Relaxed point defects in TiAl (P4/mmm)

Each is one defect in a periodic cell, named by the atoms that it adds and removes. Nearby atoms may have rearranged, and its site needn't be the most stable one. Unless it was free, the lattice is the bulk crystal's, which may come from another functional.

One Ti vacancy (Al24Ti23, net moment 4.2 μB), relaxed in r2SCAN:
47
Lattice="0 8.4305 -4.0751 -8.4305 0 4.0751 0 5.6204 8.1501" pbc="T T T"
Al -1.399 7.029 -2.039
Ti -2.807 2.801 0.002
Ti -0.003 2.755 -0.011
Ti -5.624 5.629 -0.002
Ti -2.812 5.62 0.011
Ti -5.675 8.433 -0.005
Ti -2.817 8.43 -0.012
Ti -0.013 8.432 0.031
Al -4.218 1.401 2.033
Al -1.398 1.398 2.029
Al -7.024 4.214 2.036
Al -4.216 4.214 2.038
Al -1.402 4.202 2.031
Al -7.027 7.03 2.039
Al -4.227 7.029 2.047
Al -1.414 7.025 2.043
Al -7.034 9.829 2.035
Al -4.231 9.835 2.042
Al -1.415 9.852 2.047
Ti -5.626 2.799 4.07
Ti -2.819 2.802 4.069
Ti 0 2.81 4.075
Ti -8.423 5.617 4.061
Ti -5.603 5.608 4.08
Ti -2.794 5.619 4.083
Ti -5.637 8.432 4.067
Ti -2.828 8.443 4.07
Ti -0.007 8.434 4.09
Ti -5.611 11.248 4.081
Ti -2.805 11.252 4.08
Al -7.016 4.198 6.103
Al -4.2 4.216 6.108
Al -1.396 4.222 6.115
Al -7.016 7.026 6.107
Al -4.204 7.022 6.104
Al -1.403 7.021 6.111
Al -7.028 9.849 6.119
Al -4.215 9.837 6.113
Al -1.407 9.837 6.114
Al -4.213 12.649 6.117
Al -7.033 12.653 6.121
Ti -8.418 5.619 8.119
Ti -5.618 8.431 8.139
Ti -5.613 5.621 8.162
Ti -2.755 5.618 8.155
Ti -8.428 11.296 8.161
Al -7.031 7.022 10.189

One Al vacancy (Al23Ti24), relaxed in r2SCAN:
47
Lattice="0 8.4305 -4.0751 -8.4305 0 4.0751 0 5.6204 8.1501" pbc="T T T"
Ti -0.003 8.43 -4.043
Al -1.411 7.021 -2.042
Ti -2.811 5.62 -0.002
Ti -0.006 5.62 -0.005
Ti -5.613 8.419 0.014
Ti -2.809 8.426 -0.001
Ti -0.004 8.43 -0.044
Al -4.215 1.408 2.043
Al -1.434 1.414 2.033
Al -7.024 4.213 2.043
Al -4.221 4.211 2.036
Al -1.408 4.221 2.041
Al -7.02 6.992 2.029
Al -4.213 7.02 2.034
Al -1.4 7.03 2.039
Al -4.186 9.827 2.042
Al -1.406 9.833 2.032
Ti -5.628 8.417 4.035
Ti -5.617 11.241 4.043
Ti -8.423 2.823 4.115
Ti -5.617 2.811 4.119
Ti -2.811 2.815 4.076
Ti -0.008 2.822 4.061
Ti -5.615 5.621 4.08
Ti -2.809 5.621 4.077
Ti -2.8 8.431 4.081
Ti -2.809 11.244 4.085
Al -7.031 4.249 6.121
Al -4.209 4.22 6.117
Al -1.401 4.219 6.113
Al -7.027 7.028 6.107
Al -4.221 7.031 6.111
Al -1.399 7.031 6.122
Al -7.024 9.833 6.077
Al -4.221 9.83 6.104
Al -1.4 9.83 6.115
Al -7.025 12.646 6.113
Al -4.219 12.643 6.112
Ti -2.811 5.618 8.14
Ti -5.629 8.436 8.149
Ti -2.82 8.431 8.144
Ti -8.429 11.236 8.135
Ti -5.626 11.224 8.134
Ti -8.425 5.638 8.167
Ti -5.622 5.625 8.165
Ti -8.422 8.426 8.151
Al -7.027 7.028 10.223
